Relaxed structures: R-3 ZnTiO3(0001) on F-43m BeS(110)

4 cells of ZnTiO3(0001) on 5 of BeS(110), with [2-1-10] along [001]; the film is strained by −2.1% and −4.0% in the plane and +2.8% along its normal. The learned potential PET-MAD placed the film on the substrate, for up to three pairs of terminations. DFT then relaxed up to 6 Å on each side of the interface, with the rest of the substrate held and the rest of the film rigid, and the same atoms of each slab alone.

The interface (55 Be, 96 O, 55 S, 32 Ti and 32 Zn atoms), relaxed in r2SCAN+rVV10:
270
Lattice="0 4.8647 0 -17.1994 0 0 0 0 50.4" pbc="T T F"
S -15.482 3.59 6.726
S -12.042 3.59 6.726
S -8.602 3.59 6.726
S -5.162 3.59 6.726
S -1.722 3.59 6.726
Be -13.762 4.526 7.217
Be -10.322 4.526 7.217
Be -6.882 4.526 7.217
Be -3.442 4.526 7.217
Be -0.002 4.526 7.217
S -13.758 1.22 8.534
S -10.318 1.22 8.534
S -6.878 1.22 8.534
S -3.438 1.22 8.534
S 0.002 1.22 8.534
Be -15.477 2.434 8.476
Be -12.037 2.434 8.476
Be -8.598 2.434 8.476
Be -5.158 2.434 8.476
Be -1.718 2.434 8.476
S -15.479 3.641 10.232
S -12.039 3.641 10.232
S -8.599 3.641 10.232
S -5.159 3.641 10.232
S -1.72 3.641 10.232
Be -13.759 4.861 10.262
Be -10.319 4.861 10.262
Be -6.879 4.861 10.262
Be -3.439 4.861 10.262
Be 0.001 4.861 10.262
S -13.759 1.216 11.956
S -10.32 1.216 11.956
S -6.88 1.216 11.956
S -3.44 1.216 11.956
S 0 1.216 11.956
Be -15.479 2.432 11.956
Be -12.04 2.432 11.956
Be -8.6 2.432 11.956
Be -5.16 2.432 11.956
Be -1.72 2.432 11.956
Be -13.759 0 13.675
Be -10.32 0 13.675
Be -6.88 0 13.675
Be -3.44 0 13.675
Be 0 0 13.675
S -15.479 3.648 13.675
S -12.04 3.648 13.675
S -8.6 3.648 13.675
S -5.16 3.648 13.675
S -1.72 3.648 13.675
S -13.759 1.216 15.396
S -10.32 1.216 15.396
S -6.88 1.216 15.396
S -3.44 1.216 15.396
S 0 1.216 15.396
Be -15.479 2.432 15.396
Be -12.04 2.432 15.396
Be -8.6 2.432 15.396
Be -5.16 2.432 15.396
Be -1.72 2.432 15.396
Be -13.759 0 17.115
Be -10.32 0 17.115
Be -6.88 0 17.115
Be -3.44 0 17.115
Be 0 0 17.115
S -15.479 3.648 17.115
S -12.04 3.648 17.115
S -8.6 3.648 17.115
S -5.16 3.648 17.115
S -1.72 3.648 17.115
S -13.759 1.216 18.835
S -10.32 1.216 18.835
S -6.88 1.216 18.835
S -3.44 1.216 18.835
S 0 1.216 18.835
Be -15.479 2.432 18.835
Be -12.04 2.432 18.835
Be -8.6 2.432 18.835
Be -5.16 2.432 18.835
Be -1.72 2.432 18.835
S -15.479 3.642 20.538
S -12.04 3.643 20.537
Be -13.759 4.86 20.525
Be -10.32 4.854 20.531
Be 0.001 4.854 20.533
S -8.594 3.636 20.567
S -5.159 3.634 20.57
S -1.725 3.636 20.568
Be -6.876 4.862 20.564
Be -3.444 4.863 20.564
S -13.759 1.217 22.245
S -10.335 1.227 22.247
S -17.184 1.228 22.25
S -6.884 1.208 22.323
S -3.437 1.208 22.326
Be -15.469 2.446 22.297
Be -12.05 2.447 22.298
Be -8.61 2.409 22.313
Be -5.162 2.446 22.347
Be -1.708 2.411 22.315
Be -13.755 4.525 23.562
Be -17.124 4.609 23.633
Be -10.397 4.596 23.613
Be -6.881 4.595 23.775
Be -3.443 4.583 23.766
S -15.459 3.58 24.027
S -12.057 3.573 24.034
S -8.664 3.623 24.028
S -1.655 3.624 24.034
S -5.163 3.589 24.089
Zn -9.397 3.087 26.304
Zn -0.89 3.084 26.306
Zn -5.146 0.613 26.669
Zn -13.741 0.696 26.693
O -3.541 4.586 26.828
O -6.796 4.664 26.816
O -9.401 0.011 26.921
O -0.776 0.017 26.906
O -16.541 2.22 26.916
O -7.886 2.152 26.915
O -10.997 2.313 26.918
O -2.451 2.252 26.935
O -5.09 2.436 26.933
O -13.694 2.524 26.881
O -12.164 4.643 26.891
O -15.374 4.738 26.898
Ti -10.85 0.712 27.786
Ti -2.251 0.651 27.783
Ti -15.196 3.129 27.769
Ti -6.582 3.095 27.784
Ti -16.637 0.699 28.247
Ti -8.038 0.676 28.236
Ti -12.311 3.148 28.233
Ti -3.712 3.085 28.237
O -12.188 1.518 29.123
O -3.589 1.476 29.14
O -15.251 1.616 29.129
O -6.654 1.577 29.137
O -13.808 3.845 29.113
O -5.207 3.834 29.097
O -7.86 3.916 29.143
O -9.498 1.375 29.151
O -0.919 1.369 29.152
O -16.469 3.945 29.156
O -2.371 4.023 29.153
O -10.97 4.055 29.169
Zn -13.748 0.704 30.084
Zn -5.155 0.68 30.092
Zn -9.453 3.134 30.066
Zn -0.847 3.128 30.068
Zn -10.912 0.675 30.72
Zn -2.309 0.674 30.719
Zn -15.208 3.114 30.709
Zn -6.612 3.104 30.713
O -13.691 2.187 31.623
O -5.091 2.187 31.623
O -16.799 2.316 31.632
O -8.199 2.316 31.632
O -10.839 2.43 31.638
O -2.239 2.43 31.638
O -9.391 4.62 31.623
O -0.792 4.62 31.623
O -12.499 4.748 31.632
O -3.9 4.748 31.632
O -15.139 4.862 31.638
O -6.539 4.862 31.638
Ti -16.634 0.685 32.483
Ti -8.034 0.685 32.483
Ti -12.334 3.117 32.483
Ti -3.735 3.117 32.483
Ti -13.786 0.689 33.029
Ti -5.186 0.689 33.029
Ti -9.486 3.122 33.029
Ti -0.886 3.122 33.029
O -15.281 1.376 33.874
O -6.681 1.376 33.874
O -9.321 1.492 33.881
O -0.721 1.492 33.881
O -12.43 1.621 33.889
O -3.831 1.621 33.889
O -10.981 3.809 33.874
O -2.382 3.809 33.874
O -13.62 3.924 33.881
O -5.021 3.924 33.881
O -16.73 4.053 33.889
O -8.131 4.053 33.889
Zn -10.905 0.697 34.797
Zn -2.305 0.697 34.797
Zn -15.205 3.129 34.797
Zn -6.605 3.129 34.797
Zn -16.649 0.676 35.452
Zn -8.049 0.676 35.452
Zn -12.349 3.108 35.452
Zn -3.749 3.108 35.452
O -10.825 2.187 36.361
O -2.225 2.187 36.361
O -13.932 2.316 36.37
O -5.333 2.316 36.37
O -16.572 2.43 36.375
O -7.972 2.43 36.375
O -15.124 4.62 36.361
O -6.525 4.62 36.361
O -9.633 4.748 36.37
O -1.033 4.748 36.37
O -12.272 4.862 36.375
O -3.672 4.862 36.375
Ti -13.768 0.685 37.22
Ti -5.168 0.685 37.22
Ti -9.468 3.117 37.22
Ti -0.868 3.117 37.22
Ti -10.919 0.689 37.767
Ti -2.32 0.689 37.767
Ti -15.219 3.122 37.767
Ti -6.62 3.122 37.767
O -12.415 1.376 38.612
O -3.815 1.376 38.612
O -15.054 1.492 38.619
O -6.454 1.492 38.619
O -9.564 1.621 38.627
O -0.964 1.621 38.627
O -16.714 3.809 38.612
O -8.115 3.809 38.612
O -10.754 3.924 38.619
O -2.154 3.924 38.619
O -13.864 4.053 38.627
O -5.264 4.053 38.627
Zn -16.645 0.697 39.541
Zn -8.045 0.697 39.541
Zn -12.345 3.13 39.541
Zn -3.745 3.13 39.541
Zn -13.803 0.68 40.172
Zn -5.204 0.68 40.172
Zn -9.503 3.113 40.172
Zn -0.904 3.113 40.172
O -16.595 2.209 41.099
O -7.995 2.209 41.099
O -11.074 2.312 41.104
O -2.474 2.312 41.104
O -13.744 2.42 41.114
O -5.144 2.42 41.114
O -12.295 4.641 41.099
O -3.696 4.641 41.099
O -15.374 4.744 41.104
O -6.774 4.744 41.104
O -9.444 4.852 41.114
O -0.845 4.852 41.114
Ti -10.931 0.688 42.003
Ti -2.331 0.688 42.003
Ti -15.231 3.121 42.003
Ti -6.631 3.121 42.003
Ti -16.685 0.694 42.474
Ti -8.085 0.694 42.474
Ti -12.385 3.126 42.474
Ti -3.785 3.126 42.474
O -9.566 1.331 43.35
O -0.966 1.331 43.35
O -13.865 3.763 43.35
O -5.266 3.763 43.35
O -12.184 1.532 43.353
O -3.584 1.532 43.353
O -15.377 1.633 43.357
O -6.777 1.633 43.357
O -16.483 3.965 43.353
O -7.884 3.965 43.353
O -11.077 4.065 43.357
O -2.478 4.065 43.357
Zn -13.809 0.72 43.669
Zn -5.209 0.72 43.669
Zn -9.509 3.152 43.669
Zn -0.909 3.152 43.669

The strained slab of R-3 ZnTiO3(0001) alone (96 O, 32 Ti and 32 Zn atoms), relaxed in r2SCAN+rVV10:
160
Lattice="0 4.8647 0 -17.1994 0 0 0 0 30.24" pbc="T T F"
Zn -13.745 0.645 6.566
Zn -5.146 0.645 6.566
Zn -9.446 3.077 6.566
Zn -0.846 3.077 6.566
O -9.389 0.029 6.893
O -0.789 0.029 6.893
O -16.48 2.161 6.886
O -7.88 2.161 6.886
O -11.067 2.26 6.889
O -2.468 2.26 6.889
O -13.689 2.461 6.893
O -5.089 2.461 6.893
O -12.181 4.594 6.886
O -3.581 4.593 6.886
O -15.367 4.692 6.889
O -6.767 4.692 6.889
Ti -10.871 0.666 7.766
Ti -2.271 0.666 7.767
Ti -15.171 3.099 7.767
Ti -6.571 3.098 7.766
Ti -16.625 0.672 8.236
Ti -8.025 0.672 8.236
Ti -12.325 3.104 8.236
Ti -3.725 3.104 8.236
O -9.512 1.374 9.124
O -0.912 1.374 9.124
O -12.181 1.479 9.134
O -3.581 1.479 9.134
O -15.258 1.585 9.14
O -6.659 1.585 9.14
O -13.812 3.806 9.124
O -5.212 3.806 9.124
O -16.481 3.912 9.134
O -7.881 3.912 9.134
O -10.959 4.018 9.14
O -2.359 4.017 9.14
Zn -13.751 0.679 10.076
Zn -5.151 0.679 10.076
Zn -9.451 3.111 10.076
Zn -0.851 3.111 10.076
Zn -10.91 0.662 10.705
Zn -2.311 0.662 10.705
Zn -15.21 3.094 10.705
Zn -6.61 3.094 10.705
O -13.691 2.173 11.619
O -5.091 2.173 11.619
O -16.799 2.301 11.628
O -8.199 2.301 11.628
O -10.839 2.416 11.634
O -2.239 2.416 11.634
O -9.391 4.605 11.619
O -0.792 4.605 11.619
O -12.499 4.734 11.628
O -3.899 4.734 11.628
O -15.139 4.848 11.634
O -6.539 4.848 11.634
Ti -16.634 0.671 12.479
Ti -8.034 0.671 12.479
Ti -12.334 3.103 12.479
Ti -3.735 3.103 12.479
Ti -13.786 0.675 13.025
Ti -5.186 0.675 13.025
Ti -9.486 3.107 13.025
Ti -0.886 3.107 13.025
O -15.281 1.362 13.87
O -6.681 1.362 13.87
O -9.321 1.478 13.877
O -0.721 1.478 13.877
O -12.43 1.606 13.885
O -3.831 1.606 13.885
O -10.981 3.795 13.87
O -2.381 3.795 13.87
O -13.62 3.91 13.877
O -5.021 3.91 13.877
O -16.73 4.038 13.885
O -8.13 4.038 13.885
Zn -10.905 0.682 14.793
Zn -2.305 0.682 14.793
Zn -15.205 3.115 14.793
Zn -6.605 3.115 14.793
Zn -16.649 0.662 15.448
Zn -8.049 0.662 15.448
Zn -12.349 3.094 15.448
Zn -3.749 3.094 15.448
O -10.825 2.173 16.357
O -2.225 2.173 16.357
O -13.932 2.301 16.366
O -5.333 2.301 16.366
O -16.572 2.416 16.372
O -7.972 2.416 16.372
O -15.124 4.605 16.357
O -6.525 4.605 16.357
O -9.633 4.734 16.366
O -1.033 4.734 16.366
O -12.272 4.848 16.372
O -3.672 4.848 16.372
Ti -13.768 0.671 17.217
Ti -5.168 0.671 17.217
Ti -9.468 3.103 17.217
Ti -0.868 3.103 17.217
Ti -10.919 0.675 17.763
Ti -2.32 0.675 17.763
Ti -15.219 3.107 17.763
Ti -6.619 3.107 17.763
O -12.414 1.362 18.608
O -3.815 1.362 18.608
O -15.054 1.478 18.615
O -6.454 1.478 18.615
O -9.564 1.606 18.623
O -0.964 1.606 18.623
O -16.714 3.795 18.608
O -8.114 3.795 18.608
O -10.754 3.91 18.615
O -2.154 3.91 18.615
O -13.864 4.038 18.623
O -5.264 4.038 18.623
Zn -16.645 0.683 19.537
Zn -8.045 0.683 19.537
Zn -12.345 3.115 19.537
Zn -3.745 3.115 19.537
Zn -13.803 0.666 20.168
Zn -5.203 0.666 20.168
Zn -9.503 3.098 20.168
Zn -0.904 3.098 20.168
O -16.595 2.194 21.095
O -7.995 2.194 21.095
O -11.074 2.297 21.101
O -2.474 2.297 21.101
O -13.744 2.406 21.111
O -5.144 2.406 21.111
O -12.295 4.627 21.095
O -3.696 4.627 21.095
O -15.374 4.73 21.101
O -6.774 4.73 21.101
O -9.444 4.838 21.111
O -0.844 4.838 21.111
Ti -10.931 0.674 21.999
Ti -2.331 0.674 21.999
Ti -15.23 3.106 21.999
Ti -6.631 3.106 21.999
Ti -16.684 0.68 22.47
Ti -8.085 0.68 22.47
Ti -12.385 3.112 22.47
Ti -3.785 3.112 22.47
O -9.566 1.317 23.346
O -0.966 1.317 23.346
O -12.184 1.518 23.349
O -3.584 1.518 23.349
O -13.865 3.749 23.346
O -5.266 3.749 23.346
O -16.483 3.95 23.349
O -7.884 3.95 23.349
O -15.377 1.618 23.353
O -6.777 1.618 23.353
O -11.077 4.051 23.353
O -2.478 4.051 23.353
Zn -13.808 0.706 23.665
Zn -5.209 0.706 23.665
Zn -9.508 3.138 23.665
Zn -0.909 3.138 23.665
